Relaxed structures: amorphous SiO2/HfO2 with an oxide layer of 50% Al and 50% Sm

Each slab has the added oxide between SiO2 below and HfO2 above. Learned potentials melted, quenched and relaxed it. DFT then relaxed only its middle, for up to 12 steps.

A slab (Al4Hf24O108Si24Sm4), relaxed in r2SCAN:
164
Lattice="10.5 0 0 0 10.5 0 0 0 29" pbc="T T F"
O 4.412 6.795 5.313
O 7.144 5.593 5.414
O 6.762 8.245 5.452
O 9.366 8.758 5.461
O 7.743 0.365 5.646
O 1.712 7.989 5.643
O 1.966 5.513 5.848
Si 6.051 6.814 5.827
O 9.973 4.476 5.895
Si 2.872 6.86 6.033
Si 7.913 9.271 6.041
O 7.751 3.126 6.191
Si 8.308 4.665 6.217
O 5.55 1.588 6.322
Si 0.274 8.526 6.28
Si 7.18 1.645 6.521
Si 0.908 4.649 6.754
O 0.64 10.018 6.772
O 3.124 0.401 6.873
O 1.903 3.441 7.277
Si 4.538 0.977 7.44
O 5.881 6.712 7.439
O 10.245 7.582 7.48
O 8.402 5.485 7.615
O 3.268 7.054 7.611
Si 1.796 0.036 7.743
O 7.734 9.245 7.69
O 4.245 4.676 7.815
O 7.498 1.3 8.1
O 0.429 5.288 8.187
Si 4.544 6.226 8.197
Si 3.195 3.532 8.289
Si 9.655 6.299 8.265
O 5.365 10.351 8.29
O 4.045 2.17 8.398
O 1.057 1.199 8.637
Si 6.973 10.341 8.648
O 2.264 9.379 8.788
O 2.555 3.748 9.749
O 4.675 6.436 9.791
O 9.371 6.635 9.829
Si 0.628 1.234 10.184
O 7.262 10.175 10.172
Si 1.939 9.269 10.382
O 9.609 0.679 10.53
O 0.543 8.472 10.498
O 0.27 2.687 10.859
O 1.686 0.266 10.959
O 7.946 2.848 11.034
Si 9.847 7.553 11.071
Si 5.125 5.678 11.157
Si 2.793 3.871 11.349
O 6.679 5.478 11.282
O 3.113 8.64 11.314
Si 9.287 2.084 11.364
O 4.38 4.294 11.409
Si 7.252 9.406 11.545
O 8.449 8.271 11.616
O 5.772 8.769 11.601
O 1.882 5.044 11.937
Al 7.42 4.138 12.086
O 2.741 2.515 12.209
Si 4.389 8.293 12.242
O 4.574 6.657 12.4
O 10.395 7.062 12.517
O 8.884 4.8 12.752
O 7.58 10.235 12.853
O 9.368 1.816 12.982
Al 1.16 5.992 13.143
O 6.46 3.382 13.388
Al 3.301 2.067 13.774
O 4.253 8.648 13.812
O 2.357 6.841 14.107
Sm 8.686 8.413 14.105
O 2.198 0.837 14.329
Si 9.198 4.995 14.296
O 10.476 9.67 14.256
Hf 0.158 1.21 14.369
Sm 7.27 1.333 14.437
O 4.933 1.825 14.365
O 3.605 3.83 14.513
O 0.315 5.201 14.498
Si 5.307 3.527 14.605
Hf 4.293 6.654 14.713
O 5.722 5.249 14.807
Sm 2.091 9.102 14.827
O 8.321 6.239 14.976
O 8.536 3.752 15.136
O 7.016 9.54 15.23
O 0.771 2.798 15.484
O 9.206 1.252 15.681
O 6.035 3.291 16.142
Hf 2.047 4.26 16.051
Al 7.196 4.967 16.053
O 5.247 7.725 16.212
O 3.373 5.934 16.42
Si 6.281 8.999 16.557
O 1.638 8.848 16.834
Hf 9.59 2.973 16.904
O 3.018 2.985 17.197
O 8.445 4.653 17.327
O 5.409 10.114 17.336
O 0.644 4.603 17.398
O 7.467 8.422 17.507
O 6.24 5.507 17.579
O 8.245 1.92 18.004
Hf 4.512 6.53 18.033
Hf 5.251 3.366 18.185
O 0.379 1.786 18.252
O 4.112 4.798 18.839
O 4.425 1.649 18.873
Hf 2.33 2.013 18.855
O 4.046 8.29 18.856
Sm 1.252 8.793 18.913
Hf 7.792 5.193 19.146
O 9.385 6.706 19.163
Hf 4.819 10.105 19.229
Hf 0.421 5.207 19.329
Hf 8.165 8.521 19.332
O 9.599 9.987 19.319
Hf 9.305 1.523 19.524
O 2.438 0.081 19.628
O 6.623 3.591 19.633
O 9.384 3.792 19.561
O 1.636 6.742 19.734
O 1.69 3.566 19.835
O 6.873 6.955 19.816
O 6.79 10.116 19.776
O 0.214 1.688 21.427
O 0.213 5.186 21.427
O 5.459 5.188 21.449
O 0.212 8.687 21.427
O 5.46 1.689 21.451
O 5.459 8.688 21.45
O 2.742 1.681 21.636
O 7.987 1.69 21.634
O 2.741 5.183 21.633
O 7.986 5.188 21.635
O 2.742 8.683 21.636
O 7.984 8.689 21.637
Hf 1.627 3.432 21.912
Hf 6.872 3.438 21.933
Hf 1.627 6.933 21.912
Hf 6.872 6.937 21.932
Hf 1.627 10.432 21.915
Hf 6.872 10.439 21.932
Hf 4.207 1.682 23.034
Hf 9.464 1.687 23.014
Hf 4.206 5.182 23.031
Hf 9.464 5.186 23.014
Hf 4.207 8.682 23.034
Hf 9.463 8.687 23.014
O 0.258 3.434 23.382
O 3.059 3.432 23.449
O 5.503 3.436 23.408
O 0.256 6.938 23.381
O 3.059 6.932 23.45
O 5.503 6.934 23.407
O 8.317 6.937 23.448
O 0.255 10.437 23.382
O 5.502 10.436 23.406
O 8.316 10.44 23.449
O 8.318 3.439 23.45
O 3.059 10.432 23.454

A slab (Al4Hf24O108Si24Sm4), relaxed in r2SCAN:
164
Lattice="10.5 0 0 0 10.5 0 0 0 29" pbc="T T F"
O 4.008 6.889 5.374
O 0.987 2.714 5.512
O 1.86 5.415 5.5
O 1.375 8.033 5.558
O 0.278 0.039 5.705
O 5.607 4.732 5.745
O 6.736 7.254 5.759
O 9.162 8.438 5.912
Si 2.464 6.873 5.971
O 5.872 1.86 6.095
Si 0.933 4.253 6.134
Si 5.41 6.345 6.068
O 9.908 4.815 6.239
Si 0.179 8.973 6.211
Si 1.073 1.298 6.364
O 6.916 9.828 6.358
Si 7.649 8.38 6.55
O 2.594 0.757 6.585
Si 6.163 3.413 6.562
O 7.766 3.491 6.58
Si 6.219 0.589 7.092
Si 8.824 4.387 7.38
O 2.664 7.051 7.591
O 1.383 4.031 7.663
O 5.21 6.527 7.667
O 4.829 0.07 7.788
O 0.377 8.959 7.81
O 0.527 1.597 7.894
Si 3.307 0.58 8.04
O 5.564 3.476 8.062
O 8.032 5.595 8.06
O 7.292 1.156 8.204
O 7.77 8.082 8.16
Si 3.836 6.4 8.518
Si 0.557 3.048 8.642
O 9.531 3.603 8.62
O 3.46 4.846 8.641
O 3.392 2.081 8.662
Si 4.21 3.451 8.926
O 2.446 10.055 9.002
Si 8.063 6.807 9.124
Si 1.101 9.15 9.217
O 1.447 7.654 9.727
Si 7.234 1.183 9.864
O 4.163 7.106 9.912
O 9.451 6.807 9.964
O 1.077 2.909 10.136
O 6.841 6.614 10.164
O 0.195 9.819 10.365
O 4.347 3.408 10.534
O 7.847 10.3 10.511
O 5.712 0.814 10.58
O 7.817 2.462 10.672
Si 0.411 6.89 10.715
Si 5.493 7.205 10.819
O 1.069 5.442 11.006
O 5.729 8.741 11.176
Sm 3.291 1.355 11.406
Si 0.795 3.901 11.441
Si 6.515 10.1 11.467
O 9.723 3.886 11.782
O 0.39 7.815 12.036
Si 0.604 9.468 11.957
Si 8.387 3.026 12.14
O 2.054 10.137 12.12
O 5.143 6.367 12.159
O 1.947 3.31 12.38
Sm 4.006 4.18 12.805
O 4.516 2.078 13.034
O 7.217 3.834 12.961
O 10.022 9.971 13.018
O 6.757 10.338 13.011
O 8.83 1.908 13.187
Si 5.364 6.836 13.766
O 4.971 8.355 13.981
Al 9.975 0.881 14.051
O 6.918 6.445 14.071
O 4.397 5.748 14.431
Sm 8.034 8.655 14.446
Sm 6.281 1.624 14.45
Al 7.53 4.786 14.494
O 0.965 1.352 14.827
O 9.196 4.906 14.845
O 3.21 3.66 15.057
O 1.178 5.824 15.118
O 8.788 0.254 15.175
O 4.119 0.532 15.197
O 9.558 7.469 15.255
Hf 2.689 1.866 15.572
Si 10.127 6.001 15.597
O 6.671 3.809 15.73
Hf 4.415 9.118 15.841
Hf 2.911 5.586 15.93
O 6.442 8.369 16.081
O 3.508 7.461 16.293
O 6.619 0.728 16.431
Hf 8.557 0.642 17.097
O 10.119 5.761 17.208
O 2.466 9.875 17.356
O 2.302 2.144 17.536
O 10.017 9.738 17.547
O 9.952 1.965 17.63
O 5.017 2.22 17.698
Hf 6.291 3.915 17.774
O 2.91 4.954 17.799
O 5.557 5.89 17.765
O 5.009 9.505 17.793
Hf 6.365 7.815 17.991
Hf 1.05 0.605 18.099
Al 6.048 0.68 18.167
O 7.452 9.847 18.47
O 7.532 1.957 18.56
O 7.856 4.558 18.664
O 8.104 7.34 18.726
Hf 9.459 5.683 19.021
Hf 3.678 2.23 19.172
Hf 3.898 5.988 19.152
O 2.656 7.529 19.205
Hf 9.194 9.026 19.242
Hf 3.451 9.301 19.155
Al 9.201 2.388 19.345
O 2.357 0.575 19.637
O 4.828 3.999 19.595
O 5.144 7.683 19.646
O 10.063 0.595 19.702
O 4.983 0.655 19.653
O 10.218 3.877 19.679
O 10.377 7.498 19.704
O 3.813 2.293 21.312
O 9.063 2.297 21.301
O 3.813 5.792 21.313
O 9.067 5.798 21.298
O 3.809 9.3 21.313
O 9.063 9.307 21.298
O 1.095 2.298 21.504
O 6.341 2.295 21.506
O 1.095 5.795 21.5
O 6.341 5.798 21.499
O 1.092 9.299 21.506
O 6.339 9.298 21.5
Hf 5.224 0.546 21.796
Hf 10.479 0.549 21.786
Hf 5.228 4.045 21.793
Hf 10.48 4.045 21.783
Hf 5.226 7.547 21.793
Hf 10.482 7.547 21.782
Hf 2.564 2.294 22.898
Hf 7.818 2.295 22.889
Hf 2.564 5.792 22.896
Hf 7.817 5.798 22.883
Hf 2.563 9.296 22.899
Hf 7.816 9.298 22.885
O 1.417 0.547 23.32
O 3.86 0.545 23.274
O 6.671 0.544 23.318
O 9.112 0.549 23.261
O 1.417 4.047 23.32
O 3.861 4.042 23.269
O 6.672 4.05 23.314
O 9.111 4.048 23.254
O 1.419 7.544 23.314
O 3.862 7.545 23.269
O 6.673 7.548 23.313
O 9.114 7.55 23.251

A slab (Al4Hf24O108Si24Sm4), relaxed in r2SCAN:
164
Lattice="10.5 0 0 0 10.5 0 0 0 29" pbc="T T F"
O 7.545 0.778 5.247
O 10.329 0.141 5.363
O 1.851 8.677 5.475
O 4.796 1.503 5.591
O 2.276 0.732 5.741
O 2.401 5.958 5.693
O 6.737 3.185 5.759
Si 8.825 0.057 5.976
Si 6.364 1.635 6.004
O 4.416 7.71 5.976
O 8.548 8.969 5.971
Si 2.773 7.508 6.129
Si 1.202 10.078 6.069
O 6.147 5.694 6.171
O 2.776 3.269 6.251
Si 3.366 1.736 6.358
O 0.393 4.509 6.707
Si 2.027 4.667 6.661
Si 6.69 4.343 6.872
O 9.346 6.672 6.912
Si 5.548 6.995 6.933
Si 8.456 7.984 7.237
O 8.212 4.478 7.415
O 6.854 7.806 7.445
O 8.913 0.657 7.508
Si 9.656 5.201 7.523
O 6.475 1.238 7.587
O 2.497 7.604 7.728
O 0.888 9.844 7.659
O 3.584 1.217 7.874
O 5.593 3.934 8.014
O 2.55 5.073 8.149
O 4.798 6.534 8.293
O 9.142 8.653 8.541
Si 7.773 1.135 8.57
Si 3.217 6.475 8.639
Si 0.05 9.358 8.961
O 10.115 5.268 9.07
Si 4.261 1.018 9.303
O 8.214 2.475 9.397
Si 5.44 3.811 9.627
O 1.007 8.324 9.702
O 7.499 0.102 9.769
O 5.178 2.162 9.854
O 10.085 10.398 10.066
O 6.8 4.434 10.192
O 2.786 6.551 10.219
O 3.888 10.291 10.171
O 4.176 4.427 10.314
Si 0.021 4.965 10.611
O 1.345 4.082 10.691
Si 7.914 3.388 10.779
Si 1.585 7.515 10.929
Si 8.68 10.361 10.93
O 9.236 4.227 11.248
Al 2.795 4.849 11.197
O 0.446 6.419 11.372
O 8.07 9.007 11.613
Al 3.787 9.575 11.867
O 9.076 0.911 12.039
O 7.195 2.733 12.03
O 2.414 8.391 11.958
O 5.393 9.01 12.271
O 2.69 5.315 12.835
Si 6.924 9.003 12.793
O 3.201 0.338 12.899
O 5.092 6.008 13.498
Sm 8.092 1.736 13.722
O 7.276 7.734 13.774
O 7.248 10.233 13.814
Si 3.744 5.329 14.064
Si 2.586 0.153 14.359
Al 6.548 6.257 14.351
O 0.959 0.437 14.497
O 7.607 4.936 14.642
O 3.986 3.887 14.689
O 2.701 9.07 14.835
Sm 1 7.113 14.896
O 0.468 5.032 15.144
O 3.16 6.381 15.21
O 10.002 8.796 15.243
O 3.373 1.099 15.431
O 6.258 2.398 15.42
Al 4.467 2.507 15.544
Hf 4.286 8.166 15.74
Si 0.089 10.236 15.686
O 5.512 9.593 15.826
Sm 7.615 9.002 15.867
O 5.972 6.88 15.976
O 9.203 0.536 16.081
O 1.588 2.759 16.235
Hf 7.531 3.792 16.181
O 9.443 3.245 16.333
Si 0.474 3.917 16.271
O 1.019 10.222 17.047
O 1.066 7.378 17.174
O 4.289 2.556 17.363
Hf 2.3 1.41 17.561
O 7.165 4.985 17.699
O 3.991 7.769 17.651
O 0.763 4.65 17.757
O 7.257 10.411 17.83
O 7.398 2.428 17.86
O 4.105 5.241 17.94
O 3.938 0.058 17.969
O 7.619 7.75 18.007
Hf 9.017 1.211 18.137
Hf 5.836 6.506 18.127
Hf 5.642 1.185 18.195
Hf 2.321 6.241 18.165
O 0.405 1.796 18.346
Sm 0.61 8.952 19.051
O 2.452 2.603 19.25
Hf 4.049 3.795 19.366
Hf 3.865 9.084 19.397
Hf 7.272 9.097 19.399
Hf 0.451 3.553 19.475
Hf 7.549 3.886 19.461
O 5.656 2.584 19.639
O 2.365 7.66 19.569
O 5.612 7.882 19.608
O 9.136 10.155 19.593
O 9.077 2.521 19.708
O 2.207 10.292 19.817
O 2.179 5.03 19.866
O 9.237 5.008 19.861
O 5.827 5.183 19.859
O 5.68 10.402 19.854
O 0.462 3.927 21.518
O 3.963 3.927 21.515
O 7.465 3.929 21.513
O 0.455 9.178 21.51
O 3.964 9.177 21.51
O 7.474 9.179 21.51
O 0.462 1.206 21.704
O 3.963 1.202 21.706
O 7.465 1.205 21.701
O 0.461 6.453 21.706
O 3.962 6.452 21.707
O 7.463 6.455 21.702
Hf 2.21 0.091 21.993
Hf 5.716 0.09 21.992
Hf 9.213 0.086 21.995
Hf 2.21 5.338 22
Hf 5.713 5.338 21.997
Hf 9.211 5.336 21.998
Hf 0.462 2.671 23.1
Hf 3.963 2.674 23.097
Hf 7.465 2.672 23.095
Hf 0.459 7.925 23.094
Hf 3.963 7.924 23.094
Hf 7.465 7.924 23.093
O 2.212 1.525 23.521
O 5.714 1.525 23.52
O 9.213 1.521 23.523
O 2.213 3.967 23.473
O 5.714 3.966 23.468
O 9.209 3.964 23.471
O 2.211 6.778 23.522
O 5.713 6.777 23.52
O 9.21 6.773 23.522
O 2.209 9.217 23.462
O 5.715 9.217 23.462
O 9.213 9.216 23.473

A slab (Al4Hf24O108Si24Sm4), relaxed in r2SCAN:
164
Lattice="10.5 0 0 0 10.5 0 0 0 29" pbc="T T F"
O 3.939 5.173 5.312
O 6.318 6.711 5.29
O 1.421 1.264 5.543
O 8.316 8.392 5.468
O 9.181 1.003 5.61
O 1.202 4.577 5.608
O 3.978 0.631 5.744
O 0.269 9.429 5.744
O 8.992 4.563 5.806
O 10.44 6.802 5.816
O 5.67 9.144 5.776
O 6.534 1.057 5.968
Si 5.37 5.598 5.981
Si 0.126 0.5 6.127
O 6.305 4.277 6.138
Si 6.825 8.054 6.051
Si 2.709 4.539 6.2
Si 9.786 8.22 6.174
Si 10.389 5.257 6.289
Si 5.329 0.082 6.419
Si 2.78 1.459 6.412
O 3.137 3.019 6.497
Si 7.97 1.132 6.691
Si 7.769 4.099 6.796
O 8.038 2.604 7.326
O 4.993 6.322 7.382
O 2.613 5.385 7.584
O 0.086 0.824 7.739
O 7.034 8.044 7.68
O 9.595 8.329 7.79
O 8.042 10.459 7.803
O 2.591 0.856 7.913
O 10.423 5.112 7.923
O 5.168 0.045 8.042
O 7.86 4.992 8.146
Si 3.793 6.082 8.425
Si 8.206 8.943 8.368
Si 1.27 0.757 8.84
Si 9.235 4.966 9.015
O 3.321 7.448 9.154
O 4.441 5.024 9.457
O 1.297 9.842 9.604
Si 5.219 0.271 9.7
O 1.066 1.942 9.879
O 9.267 3.619 9.942
O 8.244 8.766 9.939
O 9.188 6.171 10.099
O 6.718 0.553 10.225
O 4.738 9.335 10.378
O 4.337 1.41 10.584
Si 3.826 7.992 10.602
Si 5.168 5.339 10.868
O 6.733 5.699 10.861
Si 1.296 9.501 11.177
Si 8.212 6.035 11.411
O 4.448 6.716 11.351
Si 8.924 8.776 11.404
Si 1.244 2.012 11.486
Si 9.049 3.306 11.537
O 0.027 8.605 11.518
O 2.608 8.604 11.51
O 2.523 2.934 11.741
O 4.978 3.963 11.662
Si 7.351 0.714 11.752
O 7.846 2.268 11.823
Si 4.116 2.614 11.823
O 8.685 10.282 11.902
O 1.526 0.434 11.972
O 10.418 2.648 12.119
O 8.282 7.479 12.169
O 8.731 4.742 12.256
O 6.366 0.18 12.872
Sm 4.089 10.217 12.934
O 4.408 2.005 13.256
O 4.758 8.287 13.426
O 3.327 5.555 14.232
Al 4.329 6.97 14.469
O 6.004 6.742 15.025
Sm 6.78 9.079 15.04
O 1.637 9.692 15.047
O 0.454 7.063 15.097
O 4.769 10.368 15.068
O 9.098 9.445 15.209
Sm 5.574 2.013 15.438
Hf 1.78 5.662 15.464
Al 0.18 8.748 15.482
O 1.124 3.754 15.556
O 6.821 3.894 15.725
O 3.297 7.57 15.825
O 7.34 0.752 15.963
Al 6.242 5.484 16.158
Hf 3.217 9.757 16.189
O 2.993 1.367 16.625
Al 1.518 2.397 16.558
O 0.07 1.443 16.97
Sm 8.718 3.847 17.107
Hf 8.724 0.092 17.215
O 7.564 5.864 17.263
O 7.613 8.768 17.272
O 2.263 5.614 17.424
O 4.968 8.791 17.363
O 10.322 8.824 17.386
O 5.02 5.64 17.451
O 10.094 5.649 17.505
O 5.334 1.959 17.651
Hf 3.529 7.177 17.921
Hf 8.861 7.285 17.944
O 2.543 9.028 17.884
O 8.569 1.943 18.271
O 1.815 3.019 18.279
Hf 3.541 1.819 18.744
O 7.299 0.068 18.932
O 7.235 3.9 18.998
Hf 0.884 5.481 19.011
Hf 6.107 8.991 18.966
Hf 0.217 1.848 19.069
Hf 6.214 5.594 19.101
Hf 1.022 9.088 19.144
O 1.889 0.565 19.223
Hf 6.597 1.969 19.181
O 7.343 7.277 19.35
O 2.029 7.163 19.375
O 10.141 3.78 19.54
O 9.932 10.485 19.499
O 4.734 0.288 19.57
O 4.556 3.41 19.608
O 4.776 7.189 19.561
O 10.053 7.196 19.561
O 0.679 1.917 21.199
O 5.929 1.917 21.201
O 0.679 5.426 21.197
O 5.929 5.422 21.201
O 0.681 8.924 21.198
O 5.93 8.923 21.201
O 3.402 1.927 21.395
O 8.651 1.928 21.395
O 3.402 5.426 21.395
O 8.651 5.426 21.393
O 3.402 8.925 21.394
O 8.653 8.925 21.394
Hf 4.518 0.176 21.684
Hf 9.768 0.176 21.682
Hf 4.516 3.677 21.687
Hf 9.765 3.678 21.684
Hf 4.517 7.177 21.684
Hf 9.768 7.176 21.682
Hf 1.931 1.923 22.783
Hf 7.182 1.924 22.785
Hf 1.931 5.425 22.783
Hf 7.182 5.425 22.785
Hf 1.931 8.925 22.783
Hf 7.183 8.924 22.784
O 0.638 0.176 23.155
O 3.079 0.175 23.208
O 5.889 0.177 23.157
O 8.33 0.175 23.207
O 0.639 3.677 23.153
O 3.079 3.675 23.211
O 5.889 3.675 23.159
O 8.33 3.677 23.211
O 0.638 7.178 23.155
O 3.079 7.175 23.209
O 5.889 7.179 23.157
O 8.331 7.174 23.209

A slab (Al4Hf24O108Si24Sm4), relaxed in r2SCAN:
164
Lattice="10.5 0 0 0 10.5 0 0 0 29" pbc="T T F"
O 1.486 5.811 5.188
O 2.027 2.975 5.444
O 1.448 0.438 5.482
O 0.643 8.482 5.545
O 9.312 0.175 5.863
O 3.98 1.221 5.859
O 10.128 4.132 5.941
Si 1.259 4.335 5.902
O 6.756 0.891 6.025
Si 1.515 7.2 6.097
O 5.111 9.277 6.106
Si 0.287 9.986 6.104
Si 2.407 1.551 6.178
O 3.102 7.544 6.311
Si 5.26 0.381 6.43
Si 8.188 0.898 6.837
Si 4.492 8.036 6.989
O 7.865 5.227 7.118
O 8.543 2.497 7.164
Si 9.067 4.085 7.197
O 5.612 6.841 7.185
O 1.867 4.511 7.405
O 0.76 6.857 7.503
O 0.387 9.993 7.727
O 2.063 1.444 7.808
O 5.217 0.581 8.031
Si 6.961 6.324 7.983
O 8.077 10.421 8.182
Si 0.943 5.465 8.325
O 10.018 4.666 8.447
O 7.754 7.709 8.416
O 4.125 8.691 8.446
Si 0.948 0.635 8.729
Si 4.861 9.972 9.139
O 10.305 1.681 9.229
Si 7.719 9.165 9.162
O 6.648 5.501 9.363
O 1.668 5.824 9.699
O 6.238 9.42 9.775
O 8.293 3.464 9.886
O 1.393 10.226 10.001
O 4.033 0.258 10.236
Si 9.597 2.626 10.353
O 8.716 9.148 10.432
Si 7.177 4.485 10.516
O 2.531 2.422 10.769
O 0.21 3.625 10.934
O 5.97 3.476 10.972
Si 2.36 6.303 11.074
O 3.935 6.289 11.206
Si 3.345 1.143 11.357
O 1.844 7.855 11.353
Si 1.414 9.42 11.413
O 9.157 1.72 11.603
Si 1.581 3.408 11.73
O 7.764 5.267 11.821
Si 8.931 9.119 12.046
O 1.967 4.996 12.082
O 0.027 9.46 12.227
O 2.509 10.442 12.207
O 4.469 1.691 12.414
Si 5.598 2.929 12.457
O 8.583 7.668 12.653
Al 4.597 5.996 12.799
O 6.018 6.949 12.826
O 8.101 10.285 12.83
Si 8.382 1.395 12.963
Si 7.524 6.454 12.979
O 6.936 2.192 13.07
O 1.676 2.681 13.138
O 4.91 4.211 13.191
O 3.413 6.342 14.083
O 9.153 1.698 14.354
Sm 3.303 0.338 14.487
Sm 2.52 4.215 14.53
O 7.725 5.914 14.505
O 5.337 0.067 15.286
O 3.615 2.373 15.285
O 1.176 0.633 15.409
O 7.495 9.111 15.648
Al 10.466 1.944 15.674
O 0.562 3.695 15.7
Al 3.673 7.051 15.676
O 6.253 3.037 15.771
O 3.414 8.844 15.759
Sm 7.381 0.983 15.913
O 5.44 6.996 15.966
O 10.453 6.976 16
O 4.375 4.637 16.085
Hf 6.471 5.201 16.051
Si 4.693 3.044 16.291
Hf 8.545 7.643 16.504
Hf 5.595 9.052 16.628
Sm 1.205 9.231 16.75
O 2.491 6.617 16.926
Hf 0.582 5.312 17.039
O 9.341 1.62 17.091
O 8.227 5.702 17.094
O 6.245 0.239 17.715
O 9.69 8.713 17.696
O 4.41 2.482 17.774
O 6.333 4.521 17.944
O 7.038 8.033 17.925
O 2.068 4.065 17.957
O 1.082 0.684 18.102
O 4.427 8.13 18.433
O 10.038 4.493 18.49
Hf 2.552 1.9 18.657
Al 2.768 7.228 18.667
O 1.679 8.659 18.896
O 1.014 6.363 19.007
Hf 8.108 4.819 19.104
Hf 9.892 1.349 19.166
O 3.689 0.471 19.421
Hf 5.611 0.972 19.514
Hf 4.985 4.444 19.489
Hf 10.29 8.141 19.522
Hf 6.033 7.971 19.636
O 0.93 2.526 19.812
Hf 1.4 4.504 19.804
O 6.066 2.897 19.948
O 8.689 2.885 19.884
O 3.401 6.036 19.888
O 6.356 5.977 19.912
O 8.924 6.558 19.935
O 9.39 9.989 19.939
O 3.306 3.267 20.052
O 6.406 9.828 20.223
O 4.905 1.145 21.619
O 10.152 1.154 21.607
O 4.909 4.647 21.617
O 10.154 4.651 21.611
O 4.909 8.139 21.622
O 10.156 8.148 21.611
O 2.378 1.14 21.803
O 7.625 1.155 21.811
O 2.379 4.639 21.805
O 7.627 4.656 21.816
O 2.383 8.138 21.81
O 7.627 8.151 21.814
Hf 3.495 2.891 22.096
Hf 8.74 2.904 22.096
Hf 3.497 6.387 22.1
Hf 8.742 6.403 22.1
Hf 3.495 9.89 22.101
Hf 8.74 9.903 22.094
Hf 0.905 1.142 23.191
Hf 6.156 1.149 23.204
Hf 0.906 4.64 23.194
Hf 6.156 4.649 23.206
Hf 0.907 8.14 23.195
Hf 6.158 8.147 23.209
O 2.054 2.888 23.618
O 4.862 2.899 23.573
O 7.305 2.901 23.627
O 10.113 2.899 23.567
O 2.051 6.387 23.619
O 4.859 6.391 23.582
O 7.304 6.403 23.632
O 10.11 6.398 23.573
O 2.05 9.889 23.618
O 4.859 9.896 23.58
O 7.302 9.901 23.624
O 10.109 9.903 23.565

A slab (Al4Hf24O108Si24Sm4), relaxed in r2SCAN:
164
Lattice="10.5 0 0 0 10.5 0 0 0 29" pbc="T T F"
O 3.78 10.468 5.234
O 1.109 0.936 5.312
O 9.047 0.356 5.523
O 6.567 9.819 5.492
O 8.426 7.992 5.651
Si 2.573 0.771 5.993
Si 8.095 9.594 6.025
Si 10.237 1.318 6.147
O 6.473 6.124 6.149
O 10.096 2.97 6.158
Si 5.128 10.182 6.158
O 3.135 2.263 6.332
O 8.878 5.301 6.396
Si 7.968 6.648 6.506
O 5.051 3.951 6.677
O 5.435 1.147 6.84
O 4.681 8.892 7.043
Si 4.541 2.48 7.128
Si 9.962 4.317 7.12
Si 5.628 5.337 7.3
O 0.673 5.413 7.399
O 2.347 10.496 7.429
O 8.275 9.634 7.637
O 10.433 0.871 7.702
O 2.32 7.533 7.818
O 4.578 6.407 7.908
O 7.896 7.128 8.076
Si 3.906 7.888 8.057
Si 0.96 6.769 8.293
O 10.276 7.886 8.281
Si 1.273 0.52 8.533
O 6.603 4.826 8.499
O 9.624 3.639 8.567
Si 8.754 8.41 8.589
O 4.354 2.448 8.734
O 1.826 1.923 9.137
O 4.164 8.41 9.522
Si 3.107 2.722 9.716
O 2.764 4.303 9.74
O 1.083 6.324 9.834
O 1.071 10.067 9.831
Si 6.925 5.282 10.048
O 8.375 8.776 10.114
Si 9.467 3.687 10.155
O 8.463 4.935 10.429
O 6.689 6.821 10.507
Si 1.611 5.013 10.637
O 8.856 2.325 10.832
O 0.396 3.95 10.807
O 6.021 4.42 11.101
Si 7.245 8.213 11.145
Si 4.368 8.699 11.064
O 3.468 2.244 11.209
O 5.919 9.185 11.285
Si 1.525 9.978 11.415
O 3.142 9.669 11.452
O 4.201 7.367 11.986
O 2.02 5.491 12.071
O 1.438 0.914 12.211
O 0.633 8.896 12.205
Si 8.601 2.15 12.43
Si 2.7 1.894 12.6
O 7.942 8.028 12.605
Si 6.266 4.096 12.664
O 7.021 2.635 12.815
O 8.588 0.725 13.159
O 9.505 3.192 13.257
Sm 1.028 6.973 13.304
O 3.814 1.014 13.438
O 7.384 5.098 13.386
O 2.311 3.159 13.47
O 4.964 4.061 13.537
Si 4.307 7.284 13.592
Al 7.654 6.842 13.913
O 9.525 6.165 14.024
O 3.215 6.224 14.125
O 3.975 8.854 14.115
Al 3.374 4.381 14.151
Al 8.954 4.521 14.182
O 5.795 7.041 14.159
Sm 9.383 9.422 14.282
Si 4.142 10.458 14.557
O 0.902 8.625 14.99
O 5.676 0.057 15.09
Sm 7.255 1.78 15.16
O 7.944 7.852 15.38
O 8.457 3.826 15.729
O 3.166 0.006 15.865
O 8.625 0.28 15.913
O 3.398 4.03 15.859
Sm 5.803 8.451 16.03
Al 2.217 8.952 16.037
O 3.332 7.626 16.373
O 7.311 2.105 17.499
O 4.7 2.012 17.741
Hf 3.606 3.831 17.713
Hf 8.614 3.923 17.746
O 7.405 5.694 17.689
O 7.231 9.044 17.707
O 1.907 9.44 17.703
O 4.781 5.661 17.837
O 9.9 5.687 17.767
Hf 8.607 0.374 17.945
O 9.82 2.114 17.864
O 9.767 9.1 17.865
O 4.582 9.143 18.012
Hf 8.558 7.381 18.055
Hf 3.324 0.462 18.216
O 2.217 2.36 18.194
Hf 3.409 7.123 18.271
O 2.287 5.257 18.404
Hf 6.057 2.14 19.271
Hf 6.13 5.571 19.341
Hf 0.696 9.181 19.322
Hf 0.638 2.022 19.368
O 7.314 3.825 19.394
Hf 0.615 5.747 19.356
Hf 6.033 9.149 19.409
O 7.178 0.398 19.458
O 1.831 7.476 19.484
O 7.206 7.381 19.577
O 1.912 0.357 19.69
O 4.735 3.845 19.748
O 4.65 0.438 19.828
O 9.875 0.372 19.77
O 10.228 3.895 19.758
O 9.836 7.382 19.783
O 4.702 7.341 19.861
O 0.591 2.133 21.479
O 5.844 2.133 21.485
O 0.594 5.629 21.477
O 5.843 5.634 21.485
O 0.593 9.13 21.479
O 5.846 9.13 21.483
O 3.318 2.136 21.681
O 8.564 2.134 21.672
O 3.316 5.636 21.679
O 8.566 5.637 21.672
O 3.316 9.137 21.681
O 8.568 9.134 21.673
Hf 4.432 0.386 21.972
Hf 9.681 0.386 21.961
Hf 4.432 3.887 21.97
Hf 9.681 3.885 21.959
Hf 4.43 7.388 21.971
Hf 9.682 7.385 21.96
Hf 1.845 2.134 23.065
Hf 7.098 2.132 23.067
Hf 1.844 5.633 23.065
Hf 7.099 5.635 23.066
Hf 1.843 9.134 23.067
Hf 7.1 9.131 23.067
O 0.552 0.384 23.434
O 5.806 0.384 23.442
O 0.551 3.885 23.433
O 5.805 3.887 23.442
O 0.551 7.385 23.434
O 5.804 7.389 23.441
O 2.992 0.386 23.496
O 8.247 0.383 23.488
O 2.993 3.885 23.493
O 8.245 3.885 23.485
O 2.99 7.385 23.494
O 8.247 7.383 23.49
